Relaxed structures from a DFT study of an O vacancy near the interface of amorphous HfO2 on amorphous SiO2

They can include metastable forms and reference structures, such as a clean host or a free molecule. Learned potentials proposed many of the starting structures, and made any amorphous part.

A reaction's end (H2Hf40O149Si35, charge +2), relaxed in r2SCAN:
226
Lattice="11 0 0 0 11 0 0 0 24.3671" pbc="T T T"
O 7.044 3.692 0.11
Hf 8.058 7.368 0.105
Si 8.006 2.376 0.195
Hf 3.312 10.744 0.251
O 0.82 8.657 0.509
O 1.208 3.278 0.57
Hf 4.362 7.588 0.905
O 7.055 1.252 0.963
O 9.33 2.818 1.08
Hf 10.636 4.642 1.127
O 6.273 8.027 1.236
O 1.606 0.242 1.306
Hf 10.819 10.287 1.259
O 8.749 5.826 1.438
O 9.072 8.709 1.39
Hf 7.289 10.085 1.466
O 3.993 0.869 1.889
O 3.414 9.248 1.912
O 9.095 0.141 1.967
Hf 2.248 2.106 2.056
O 0.666 5.909 2.304
O 4.228 3.35 2.511
O 3.467 6.683 2.487
Hf 5.692 1.936 2.709
O 5.839 10.776 2.935
O 0.253 1.583 2.978
O 7.413 3.001 2.976
O 0.236 9.111 2.976
Hf 9.294 1.895 3.066
Hf 7.914 4.96 3.108
O 9.843 4.154 3.228
Hf 1.676 7.64 3.209
O 7.59 9.152 3.295
O 1.694 3.572 3.416
Hf 9.376 8.281 3.405
Hf 3.731 10.457 3.519
Hf 3.984 5.035 3.642
O 5.978 5.478 3.574
O 2.596 1.034 3.942
O 8.209 0.594 4.337
Hf 0.406 5.016 4.327
O 8.338 6.653 4.268
O 10.934 7.114 4.447
O 2.777 8.759 4.505
O 2.217 6.004 4.63
O 5.433 1.69 4.677
Hf 6.689 10.118 4.807
Hf 1.159 2.023 4.963
O 10.021 2.33 5.175
O 9.301 9.086 5.33
O 4.699 10.211 5.263
O 3.924 3.887 5.363
O 7.619 4.408 5.417
O 6.163 8.203 5.418
Hf 6.58 6.242 5.549
O 0.345 0.174 5.641
O 4.526 6.288 5.575
O 1.289 3.891 5.836
Hf 9.276 0.339 6.008
O 10.178 5.293 6.039
Hf 4.147 8.356 6.109
Hf 9.848 7.302 6.245
Hf 4.498 2.223 6.355
Hf 9.048 3.622 6.518
O 2.453 1.636 6.631
Hf 2.781 5.172 6.567
O 7.332 10.606 6.679
O 8.021 6.74 7.043
O 8.413 1.804 7.096
O 0.472 8.1 7.147
Hf 0.928 10.129 7.193
O 2.853 9.69 7.333
O 3.167 7.021 7.459
O 5.963 2.855 7.666
O 4.803 0.666 7.768
O 9.912 10.424 7.763
O 5.106 8.714 7.937
O 0.037 2.999 8.041
O 3.426 3.653 7.984
O 1.263 5.512 8.005
Hf 6.885 0.872 8.146
O 5.767 5.737 8.192
Hf 1.806 2.272 8.48
O 8.834 4.205 8.484
O 1.112 0.4 8.77
Hf 1.654 7.414 8.782
Hf 7.769 5.979 8.924
Hf 4.101 10.193 8.956
Hf 10.854 4.656 9.214
O 9.774 6.497 9.22
Hf 5.026 4.071 9.3
H 5.104 1.6 9.36
Hf 4.902 7.313 9.38
O 6.18 10.38 9.538
O 8.378 1.11 9.592
O 0.42 8.941 9.642
H 3.24 1.439 9.703
O 3.158 8.441 9.679
Hf 10.183 10.724 9.736
O 6.934 7.51 9.867
O 3.775 5.751 9.966
O 5.619 2.049 10.068
O 6.871 4.459 10.162
O 1.386 3.545 10.294
Hf 8.147 2.916 10.498
O 1.039 6.254 10.478
O 9.076 9.267 10.661
O 9.858 3.814 10.914
Hf 10.386 7.629 10.921
Hf 7.08 9.329 11.004
O 10.692 1.031 11.066
O 3.955 3.659 11.147
O 3.896 10.655 11.184
O 5.094 8.387 11.256
Hf 2.533 5.097 11.53
Hf 4.084 1.715 11.632
Hf 0.236 2.663 11.932
O 8.928 6.645 11.909
O 7.276 10.904 12.131
Si 4.157 9.365 12.174
O 7.833 2.432 12.336
O 2.225 1.825 12.398
O 0.355 7.837 12.588
Si 7.014 1.209 13.034
O 5.436 1.621 12.989
O 1.026 4.369 12.999
O 3.427 5.993 13.031
O 7.228 8.229 12.982
O 2.871 8.811 12.962
Si 8.358 7.07 13.344
O 5.186 9.791 13.379
O 0.19 1.959 13.808
Si 1.688 1.413 13.932
Si 0.036 7.595 14.149
Si 6.13 8.722 14.149
O 1.76 10.845 14.061
O 9.611 4.177 14.234
O 7.672 5.882 14.181
O 9.433 7.823 14.299
Si 4.287 6.094 14.398
O 5.316 7.368 14.409
Si 2.257 9.367 14.38
O 7.5 0.945 14.544
Si 0.202 4.567 14.457
O 5.023 4.654 14.581
O 0.386 6.138 14.695
O 2.726 2.138 14.904
O 0.978 8.6 14.967
Si 8.37 4.761 15.137
O 7.026 9.438 15.28
O 3.392 9.373 15.521
O 7.183 3.797 15.699
Si 7.684 10.89 15.74
O 0.67 3.874 15.827
O 3.45 6.33 15.777
Si 5.57 3.923 15.937
O 4.911 2.463 16.213
O 9.232 10.919 16.234
Si 3.37 2.012 16.393
O 9.109 5.42 16.406
O 3.082 0.535 16.941
O 0.32 1.444 16.862
Si 3.377 9.962 17.033
O 6.863 0.329 17.05
Si 0.888 2.963 17.143
O 5.059 4.825 17.199
Si 4.2 6.214 17.224
O 2.495 2.964 17.367
Si 10.018 0.659 17.457
O 5.317 7.362 17.455
O 4.811 9.859 17.672
Si 8.93 5.711 17.98
O 2.403 9.077 17.959
O 9.16 1.808 18.249
O 7.622 6.561 18.211
Si 6.2 10.402 18.18
O 3.106 6.481 18.385
O 0.16 3.483 18.494
O 10.206 6.543 18.493
O 7.048 9.062 18.523
Si 6.458 7.551 18.589
O 10.374 10.56 18.593
O 8.708 4.338 18.792
Si 9.688 3.103 19.083
Si 2.606 7.891 19.055
O 5.99 0.274 19.501
O 1.205 7.638 19.745
Si 10.671 7.23 19.87
O 5.924 7.164 20.073
Si 9.895 10.191 20.1
O 3.643 8.389 20.216
O 9.847 8.583 20.232
O 8.437 10.783 20.457
Si 7.024 0.523 20.696
O 9.684 2.858 20.7
O 7.203 2.111 20.824
O 10.486 6.155 21.081
Si 4.734 7.566 21.093
O 10.953 10.869 21.137
Si 8.368 2.855 21.649
O 3.965 6.279 21.707
O 7.84 4.329 22.046
O 6.33 10.98 22.044
O 5.413 8.493 22.267
Si 0.46 0.318 22.59
O 1.018 1.857 22.593
Si 10.698 6.577 22.628
O 1.078 7.493 22.57
O 5.218 4.213 22.684
O 2.613 4.107 22.786
Si 3.896 5.14 22.871
Si 6.133 9.737 23.015
O 1.765 10.275 22.953
O 8.548 2.039 23.064
O 9.463 7.452 23.14
Si 6.7 4.624 23.167
Si 1.979 2.803 23.512
Si 1.637 8.654 23.502
O 6.775 6.16 23.583
O 10.824 5.344 23.687
O 7.517 9.353 23.789
O 10.455 10.998 23.789
O 3.22 8.611 23.862
O 3.083 1.796 24.163
O 3.945 5.917 24.288
O 5.275 10.262 24.316

A reaction's end (H2Hf40O149Si35, charge +2), relaxed in r2SCAN:
226
Lattice="11 0 0 0 11 0 0 0 24.3671" pbc="T T T"
O 7.024 3.679 0.093
Hf 8.042 7.356 0.131
Si 7.993 2.37 0.189
Hf 3.331 10.745 0.226
O 1.199 3.28 0.585
O 0.832 8.695 0.613
Hf 4.342 7.574 0.91
O 7.035 1.251 0.958
O 9.304 2.807 1.097
Hf 10.599 4.618 1.151
O 6.249 8.02 1.245
O 1.653 0.249 1.31
O 9.033 8.695 1.427
Hf 10.835 10.375 1.388
O 8.732 5.809 1.467
Hf 7.261 10.067 1.478
O 4.008 0.883 1.868
O 3.462 9.266 1.879
O 9.027 0.124 2.005
Hf 2.263 2.104 2.035
O 0.647 5.854 2.348
O 4.168 3.356 2.529
O 3.421 6.679 2.491
Hf 5.665 1.935 2.695
O 0.165 1.414 2.941
O 5.819 10.781 2.948
O 7.372 3.008 2.986
O 0.197 9.114 3.039
Hf 9.226 1.874 3.099
Hf 7.9 4.96 3.151
Hf 1.596 7.604 3.212
O 9.812 4.129 3.254
O 7.538 9.158 3.328
Hf 9.314 8.288 3.433
O 1.551 3.462 3.454
Hf 3.732 10.438 3.491
O 5.967 5.503 3.581
Hf 4.006 5.064 3.652
O 2.559 0.989 3.884
O 8.312 6.66 4.295
O 8.161 0.596 4.377
Hf 0.376 4.946 4.383
O 10.905 7.079 4.451
O 2.78 8.712 4.465
O 5.396 1.673 4.658
O 2.182 5.926 4.653
Hf 1.106 1.918 4.906
Hf 6.644 10.139 4.852
O 9.982 2.323 5.185
O 4.644 10.221 5.281
O 3.935 3.876 5.353
O 7.601 4.43 5.431
O 6.115 8.208 5.427
O 9.242 9.083 5.364
Hf 6.569 6.248 5.601
O 4.496 6.286 5.556
O 0.28 0.133 5.675
O 1.32 3.75 5.951
Hf 9.199 0.333 6.075
O 10.176 5.278 6.07
Hf 4.108 8.352 6.086
Hf 4.458 2.181 6.332
Hf 9.851 7.314 6.253
O 2.442 1.537 6.536
Hf 9.017 3.613 6.573
Hf 2.814 5.168 6.563
O 7.226 10.687 6.728
O 8.018 6.797 7.039
O 0.479 8.115 7.133
O 8.37 1.818 7.161
Hf 0.908 10.181 7.276
O 2.826 9.66 7.372
O 3.17 7.006 7.455
O 5.932 2.865 7.64
O 4.71 0.69 7.828
O 9.874 10.402 7.785
O 10.788 3.113 7.949
O 3.425 3.617 7.95
O 5.127 8.663 7.93
O 1.269 5.463 8.011
Hf 1.609 2.519 8.146
O 5.795 5.741 8.132
Hf 6.79 0.983 8.268
O 8.732 4.271 8.518
O 1.01 0.643 8.703
Hf 1.65 7.415 8.745
Hf 7.752 6.049 8.918
Hf 4.188 10.116 8.922
Hf 10.757 4.719 9.237
O 9.78 6.569 9.186
Hf 5.098 3.99 9.28
Hf 4.893 7.267 9.396
H 3.371 1.597 9.478
O 6.224 10.384 9.527
O 0.453 9.019 9.586
O 8.428 1.175 9.653
O 3.162 8.402 9.683
Hf 10.118 10.823 9.753
H 2.766 1.353 9.867
O 3.788 5.699 9.928
O 6.916 7.551 9.886
O 1.366 3.517 10.148
O 5.861 2.145 10.151
O 6.84 4.604 10.22
O 1.028 6.262 10.458
Hf 8.017 2.959 10.58
O 9.082 9.313 10.662
O 9.859 3.744 10.881
Hf 10.428 7.711 10.892
Hf 7.093 9.351 11.014
O 3.96 3.599 11.073
O 3.967 10.73 11.144
O 10.831 0.881 11.188
O 5.092 8.431 11.227
Hf 2.549 5.066 11.474
Hf 4.399 1.745 11.662
Hf 0.315 2.623 11.825
O 8.976 6.692 11.871
Si 4.173 9.419 12.146
O 7.258 10.965 12.121
O 2.41 1.829 12.318
O 7.94 2.463 12.44
O 0.386 7.901 12.555
O 1.051 4.368 12.908
O 2.89 8.86 12.926
O 3.454 5.965 12.967
O 7.258 8.251 12.966
Si 7.127 1.23 13.113
O 5.559 1.712 13.166
Si 8.4 7.09 13.313
O 5.214 9.812 13.357
O 0.332 2.02 13.731
Si 1.829 1.456 13.838
O 7.71 5.896 14.138
Si 0.079 7.605 14.111
Si 6.142 8.721 14.129
O 1.829 10.891 14.062
O 9.639 4.184 14.209
Si 4.301 6.083 14.346
O 5.322 7.364 14.344
O 9.476 7.83 14.276
Si 0.237 4.547 14.388
Si 2.289 9.399 14.361
O 5.046 4.65 14.547
O 7.661 0.883 14.579
O 0.434 6.129 14.603
O 2.826 2.184 14.852
O 1.014 8.614 14.935
Si 8.405 4.781 15.11
O 7.037 9.403 15.283
O 3.424 9.365 15.505
O 7.212 3.822 15.671
O 3.461 6.334 15.72
O 0.701 3.876 15.775
Si 7.741 10.822 15.781
Si 5.598 3.937 15.914
O 4.955 2.477 16.229
O 9.271 10.812 16.322
Si 3.407 2.028 16.362
O 9.134 5.452 16.381
O 0.325 1.44 16.836
O 3.101 0.543 16.882
O 6.875 0.301 17.045
Si 3.383 9.971 17.013
Si 0.897 2.963 17.098
O 5.071 4.851 17.16
Si 4.2 6.232 17.176
O 2.504 2.962 17.33
O 5.316 7.38 17.42
Si 10.063 0.635 17.489
O 4.798 9.873 17.694
O 2.392 9.093 17.933
Si 8.93 5.713 17.96
O 7.612 6.552 18.183
Si 6.199 10.397 18.187
O 9.18 1.784 18.252
O 3.097 6.498 18.328
O 0.161 3.489 18.446
O 10.194 6.538 18.513
O 7.038 9.052 18.529
Si 6.448 7.541 18.571
O 8.703 4.323 18.742
O 10.467 10.586 18.656
Si 2.601 7.899 19.022
Si 9.696 3.103 19.057
O 5.997 0.283 19.5
O 1.212 7.627 19.735
Si 10.678 7.225 19.883
O 5.905 7.138 20.049
Si 9.916 10.191 20.132
O 3.644 8.389 20.182
O 9.86 8.582 20.245
O 8.444 10.781 20.425
Si 7.041 0.526 20.687
O 9.69 2.888 20.68
O 7.22 2.113 20.818
O 10.505 6.157 21.103
Si 4.723 7.565 21.072
O 10.915 10.856 21.227
Si 8.379 2.87 21.641
O 3.945 6.29 21.702
O 7.831 4.337 22.039
O 6.363 10.976 22.039
O 5.41 8.5 22.237
O 0.99 1.862 22.626
O 1.04 7.512 22.642
Si 0.432 0.323 22.667
O 5.203 4.221 22.666
Si 10.678 6.573 22.657
O 2.591 4.115 22.779
Si 3.879 5.145 22.861
Si 6.145 9.727 23
O 1.741 10.282 23.009
O 8.563 2.055 23.059
Si 6.685 4.624 23.159
O 9.43 7.435 23.151
Si 1.965 2.816 23.519
O 6.756 6.154 23.597
Si 1.607 8.665 23.578
O 10.799 5.337 23.716
O 7.51 9.329 23.794
O 10.452 0.022 23.892
O 3.207 8.604 23.866
O 3.081 1.817 24.162
O 3.925 5.906 24.285
O 5.284 10.268 24.292

A reaction's end (H2Hf40O149Si35, charge +2), relaxed in HSE06:
226
Lattice="11 0 0 0 11 0 0 0 24.3671" pbc="T T T"
O 7.041 3.646 0.136
Si 8.021 2.347 0.23
Hf 8.021 7.357 0.174
Hf 3.351 10.782 0.216
O 1.235 3.301 0.566
Hf 4.351 7.602 0.847
O 0.931 8.741 0.786
O 7.046 1.241 0.984
O 9.332 2.751 1.143
Hf 10.588 4.583 1.143
O 6.243 8.066 1.253
O 1.706 0.354 1.376
O 8.724 5.772 1.468
O 8.966 8.651 1.505
Hf 7.248 10.06 1.521
Hf 10.889 10.502 1.545
O 3.562 9.342 1.813
O 4.058 0.934 1.852
Hf 2.384 2.211 2.028
O 8.991 0.098 2.071
O 0.636 5.84 2.295
O 3.409 6.728 2.412
O 4.166 3.413 2.528
Hf 5.685 1.956 2.687
O 7.365 3.036 2.999
O 5.831 10.826 2.97
O 0.048 1.144 3.141
Hf 1.544 7.615 3.124
O 0.16 9.159 3.105
Hf 9.196 1.842 3.186
Hf 7.907 4.982 3.166
O 9.776 4.105 3.267
O 1.377 3.372 3.352
O 7.504 9.202 3.425
Hf 9.29 8.373 3.506
Hf 3.711 10.481 3.456
Hf 4.034 5.178 3.619
O 5.99 5.587 3.57
O 2.587 1.081 3.906
Hf 0.373 4.924 4.313
O 8.317 6.7 4.33
O 2.774 8.734 4.345
O 10.877 7.066 4.394
O 8.176 0.599 4.499
O 2.171 5.953 4.547
O 5.442 1.692 4.654
Hf 6.607 10.201 4.923
Hf 1.076 1.869 4.993
O 9.954 2.319 5.246
O 4.597 10.25 5.241
O 3.929 3.93 5.289
O 7.555 4.457 5.426
O 4.45 6.344 5.468
O 6.08 8.257 5.493
O 9.312 9.106 5.497
Hf 6.526 6.307 5.603
O 1.305 3.814 5.785
O 0.273 0.176 6.038
O 10.171 5.217 6.044
Hf 4.025 8.41 6.041
Hf 9.188 0.349 6.224
Hf 9.854 7.231 6.206
Hf 4.461 2.246 6.269
Hf 8.947 3.631 6.532
Hf 2.758 5.17 6.475
O 2.466 1.666 6.595
O 7.254 10.678 6.815
O 8.031 6.788 7.01
O 0.468 7.977 7.133
O 8.29 1.867 7.181
O 2.678 9.651 7.246
O 3.209 6.986 7.438
O 5.877 2.936 7.594
Hf 0.72 9.949 7.573
O 4.732 0.688 7.678
O 3.424 3.725 7.911
O 4.995 8.848 7.884
O 1.272 5.42 7.973
O 5.801 5.799 8.031
O 0.068 2.921 8.099
O 9.86 10.668 8.2
Hf 6.674 1.063 8.28
Hf 1.926 2.388 8.4
O 8.774 4.246 8.515
Hf 1.7 7.28 8.787
Hf 3.902 10.272 8.846
Hf 7.786 6.103 8.883
O 1.748 0.299 8.963
Hf 5.062 4.074 9.236
Hf 10.832 4.614 9.209
O 9.796 6.484 9.184
Hf 4.852 7.349 9.213
O 0.491 8.832 9.501
H 3.495 1.726 9.611
O 3.133 8.453 9.627
O 8.28 1.454 9.653
O 6.884 7.654 9.72
O 6.138 10.503 9.656
H 1.304 0.302 9.849
O 3.724 5.782 9.878
O 5.917 2.33 10.075
Hf 9.479 10.973 10.139
O 6.794 4.799 10.192
O 1.464 3.542 10.259
O 1.027 6.187 10.469
Hf 7.962 3.195 10.58
O 8.959 9.074 10.597
O 0.03 0.85 10.859
O 9.914 3.706 10.87
Hf 10.436 7.65 10.851
Hf 6.931 9.255 11.021
O 4.054 3.705 11.129
O 3.85 10.651 11.115
O 5.03 8.281 11.157
Hf 4.332 1.74 11.442
Hf 2.59 5.07 11.48
Hf 0.351 2.596 11.816
O 9.08 6.529 11.9
O 7.871 10.944 11.86
Si 4.174 9.346 12.049
O 2.434 1.846 12.311
O 8.007 2.492 12.388
O 0.416 7.957 12.511
O 5.708 1.366 12.75
Si 7.307 1.12 12.877
O 1.031 4.281 12.931
O 7.337 8.125 12.902
O 3.429 5.95 13.02
O 3.033 8.789 13.01
O 5.473 9.733 13.039
Si 8.489 7 13.303
O 0.316 1.839 13.647
Si 1.857 1.412 13.808
Si 6.23 8.646 14.027
O 1.959 10.851 14.005
Si 0.136 7.62 14.059
O 7.746 5.88 14.181
O 9.532 7.806 14.248
O 9.648 4.171 14.252
O 5.322 7.375 14.296
O 7.718 0.756 14.385
Si 0.241 4.557 14.39
Si 4.311 6.085 14.36
Si 2.377 9.373 14.39
O 0.482 6.134 14.539
O 5.079 4.669 14.572
O 2.776 2.175 14.865
O 1.076 8.601 14.915
Si 8.42 4.763 15.159
O 7.082 9.35 15.186
O 3.485 9.38 15.557
O 7.219 3.813 15.713
O 3.509 6.359 15.746
Si 7.733 10.798 15.671
O 0.701 3.873 15.768
Si 5.605 3.952 15.942
O 4.913 2.512 16.226
O 9.209 10.841 16.346
Si 3.374 2.039 16.368
O 9.152 5.441 16.421
O 6.742 0.288 16.833
O 0.27 1.46 16.83
O 3.099 0.552 16.895
Si 0.863 2.968 17.1
Si 3.387 9.987 17.066
O 5.104 4.874 17.189
Si 4.253 6.264 17.195
O 2.466 2.955 17.343
O 5.372 7.411 17.404
Si 10.018 0.663 17.504
O 4.761 9.901 17.83
Si 8.954 5.74 17.994
O 2.385 9.098 17.961
Si 6.209 10.463 18.106
O 7.674 6.636 18.2
O 9.133 1.813 18.26
O 3.159 6.535 18.349
O 0.123 3.496 18.443
O 7.078 9.136 18.442
O 10.236 6.532 18.546
Si 6.498 7.623 18.55
O 10.472 10.647 18.681
O 8.686 4.359 18.779
Si 9.663 3.123 19.074
Si 2.63 7.913 19.056
O 6.132 0.434 19.361
O 1.252 7.61 19.77
Si 10.712 7.239 19.908
O 5.958 7.255 20.033
O 3.658 8.401 20.224
O 9.906 8.608 20.232
Si 9.944 10.216 20.157
O 8.474 10.801 20.437
Si 7.067 0.539 20.65
O 9.666 2.901 20.693
O 7.21 2.112 20.907
O 10.524 6.192 21.137
Si 4.759 7.567 21.076
O 10.903 10.854 21.3
O 4.02 6.237 21.634
Si 8.382 2.878 21.69
O 6.32 10.865 21.899
O 7.834 4.34 22.1
O 5.422 8.429 22.306
Si 0.41 0.332 22.743
O 0.987 1.86 22.651
O 2.602 4.112 22.734
O 5.212 4.191 22.714
Si 10.643 6.586 22.698
Si 3.895 5.135 22.83
O 0.97 7.56 22.764
Si 6.156 9.714 22.98
O 8.598 2.059 23.098
O 1.712 10.295 23.091
Si 6.684 4.603 23.222
O 9.374 7.423 23.164
Si 1.982 2.827 23.502
O 10.762 5.327 23.72
O 6.724 6.121 23.694
Si 1.587 8.694 23.683
O 7.506 9.348 23.809
O 3.198 8.627 23.851
O 10.474 0.04 24
O 3.115 1.853 24.143
O 3.897 5.934 24.228
O 5.277 10.328 24.213

A reaction's end (H2Hf40O149Si35, charge +2), relaxed in HSE06:
226
Lattice="11 0 0 0 11 0 0 0 24.3671" pbc="T T T"
O 7.016 3.669 0.088
Hf 8.037 7.354 0.124
Si 7.988 2.368 0.187
Hf 3.328 10.749 0.23
O 1.186 3.28 0.584
O 0.81 8.708 0.572
Hf 4.335 7.58 0.906
O 7.042 1.251 0.967
O 9.297 2.812 1.09
Hf 10.592 4.631 1.144
O 6.241 8.025 1.231
O 1.649 0.246 1.315
O 9.018 8.693 1.425
Hf 10.835 10.362 1.359
O 8.734 5.808 1.469
Hf 7.264 10.069 1.479
O 4.003 0.889 1.874
O 3.473 9.276 1.874
O 9.04 0.12 1.999
Hf 2.254 2.102 2.039
O 0.647 5.851 2.356
O 4.173 3.365 2.539
O 3.421 6.683 2.492
Hf 5.661 1.94 2.703
O 0.171 1.433 2.95
O 7.375 3.007 2.988
O 0.203 9.097 3.013
O 5.821 10.791 2.951
Hf 9.232 1.872 3.09
O 9.817 4.127 3.246
Hf 7.906 4.953 3.157
Hf 1.603 7.596 3.232
O 7.54 9.169 3.328
Hf 9.318 8.3 3.434
O 1.558 3.465 3.462
Hf 3.73 10.444 3.491
O 5.976 5.511 3.583
Hf 4.013 5.071 3.657
O 2.553 0.99 3.883
O 8.315 6.672 4.286
O 8.175 0.598 4.376
Hf 0.381 4.947 4.373
O 10.909 7.085 4.452
O 2.786 8.718 4.464
O 5.385 1.679 4.664
O 2.187 5.93 4.653
Hf 1.107 1.923 4.908
Hf 6.647 10.15 4.85
O 9.983 2.331 5.189
O 4.648 10.218 5.272
O 3.944 3.895 5.363
O 7.617 4.447 5.419
O 6.122 8.224 5.438
O 9.254 9.082 5.363
O 4.507 6.3 5.557
Hf 6.583 6.269 5.58
O 0.28 0.151 5.695
O 1.325 3.758 5.953
Hf 9.198 0.355 6.084
O 10.184 5.285 6.057
Hf 4.115 8.362 6.093
Hf 9.855 7.316 6.25
Hf 4.458 2.197 6.342
O 2.448 1.556 6.54
Hf 9.027 3.629 6.576
Hf 2.816 5.178 6.565
O 7.234 10.711 6.722
O 8.024 6.789 7.039
O 0.473 8.125 7.138
O 8.367 1.839 7.164
Hf 0.899 10.188 7.292
O 2.82 9.664 7.385
O 3.172 7.011 7.455
O 5.926 2.873 7.658
O 4.715 0.698 7.83
O 9.874 10.426 7.795
O 5.122 8.671 7.937
O 10.793 3.135 7.952
O 3.426 3.63 7.956
O 1.271 5.48 8.013
Hf 1.61 2.536 8.142
O 5.793 5.75 8.17
Hf 6.789 0.994 8.272
O 8.744 4.296 8.515
O 1.011 0.662 8.708
Hf 1.657 7.43 8.742
Hf 7.752 6.056 8.927
Hf 4.19 10.125 8.927
Hf 10.763 4.736 9.244
O 9.78 6.58 9.204
Hf 5.098 4.002 9.3
Hf 4.898 7.278 9.406
H 3.377 1.605 9.482
O 6.225 10.395 9.528
O 0.456 9.034 9.584
O 8.424 1.187 9.655
O 3.169 8.412 9.685
Hf 10.121 10.845 9.762
H 2.77 1.355 9.867
O 6.914 7.564 9.89
O 3.802 5.71 9.952
O 1.369 3.534 10.149
O 5.855 2.162 10.168
O 6.853 4.604 10.225
O 1.037 6.281 10.454
Hf 8.02 2.962 10.593
O 9.09 9.329 10.663
O 9.866 3.745 10.878
Hf 10.433 7.727 10.895
Hf 7.097 9.36 11.015
O 3.95 3.61 11.094
O 10.823 0.9 11.203
O 5.093 8.456 11.233
O 3.981 10.751 11.156
Hf 2.559 5.095 11.495
Hf 4.399 1.76 11.686
Hf 0.332 2.641 11.819
O 8.978 6.707 11.863
O 7.268 10.964 12.132
Si 4.181 9.441 12.158
O 2.41 1.821 12.349
O 7.946 2.46 12.445
O 0.392 7.882 12.562
O 1.057 4.385 12.903
O 2.88 8.916 12.926
O 3.469 5.987 12.99
O 7.261 8.248 12.964
Si 7.139 1.228 13.12
O 5.575 1.71 13.173
Si 8.403 7.088 13.306
O 5.224 9.812 13.369
O 0.335 2.097 13.747
Si 1.796 1.448 13.856
O 1.664 10.882 14.032
O 7.717 5.888 14.12
Si 0.079 7.579 14.113
Si 6.162 8.729 14.133
O 9.636 4.176 14.232
O 9.479 7.818 14.27
Si 2.233 9.431 14.348
Si 0.237 4.52 14.391
Si 4.315 6.101 14.369
O 5.339 7.38 14.372
O 7.682 0.888 14.582
O 5.046 4.663 14.564
O 0.423 6.104 14.604
O 2.827 2.079 14.892
O 1.018 8.575 14.941
Si 8.403 4.791 15.114
O 7.075 9.412 15.27
O 3.368 9.478 15.482
O 7.21 3.836 15.678
O 3.486 6.353 15.745
O 0.709 3.878 15.789
Si 7.789 10.821 15.774
Si 5.6 3.938 15.922
O 4.96 2.477 16.226
O 9.325 10.822 16.291
Si 3.42 2.019 16.401
O 9.112 5.486 16.38
O 0.363 1.445 16.844
O 3.135 0.57 17.021
Si 3.404 9.993 17.016
O 6.957 0.28 17.064
Si 0.918 2.97 17.11
O 5.068 4.833 17.175
Si 4.211 6.216 17.202
O 2.524 2.993 17.329
Si 10.096 0.638 17.477
O 5.332 7.343 17.476
O 4.873 9.844 17.559
O 2.452 9.088 17.944
Si 8.947 5.716 17.965
O 9.212 1.783 18.235
O 7.634 6.539 18.246
Si 6.226 10.371 18.163
O 3.099 6.482 18.343
O 0.187 3.477 18.466
O 10.214 6.537 18.51
Si 6.463 7.519 18.617
O 7.04 9.03 18.559
O 10.483 10.586 18.644
O 8.734 4.313 18.722
Si 2.623 7.89 19.029
Si 9.714 3.094 19.055
O 5.984 0.257 19.469
O 1.224 7.643 19.724
Si 10.693 7.233 19.877
O 5.926 7.125 20.095
Si 9.922 10.196 20.116
O 3.664 8.372 20.189
O 9.877 8.59 20.232
O 8.445 10.777 20.39
Si 7.031 0.499 20.656
O 9.668 2.874 20.675
O 7.203 2.083 20.809
O 10.514 6.172 21.098
Si 4.728 7.548 21.093
O 10.91 10.869 21.215
Si 8.355 2.848 21.63
O 3.939 6.276 21.706
O 7.805 4.312 22.024
O 6.36 10.93 21.999
O 5.396 8.475 22.271
Si 0.439 0.333 22.649
O 1.002 1.868 22.613
O 1.037 7.528 22.623
O 5.193 4.214 22.676
Si 10.68 6.587 22.652
O 2.589 4.114 22.791
Si 3.875 5.14 22.869
Si 6.138 9.718 22.998
O 1.746 10.292 22.989
O 8.543 2.048 23.055
O 9.425 7.437 23.145
Si 6.678 4.61 23.156
Si 1.958 2.818 23.525
O 6.767 6.136 23.597
Si 1.602 8.681 23.554
O 10.806 5.361 23.717
O 7.501 9.329 23.796
O 10.465 0.038 23.875
O 3.193 8.616 23.873
O 3.066 1.823 24.181
O 3.925 5.912 24.284
O 5.277 10.287 24.271
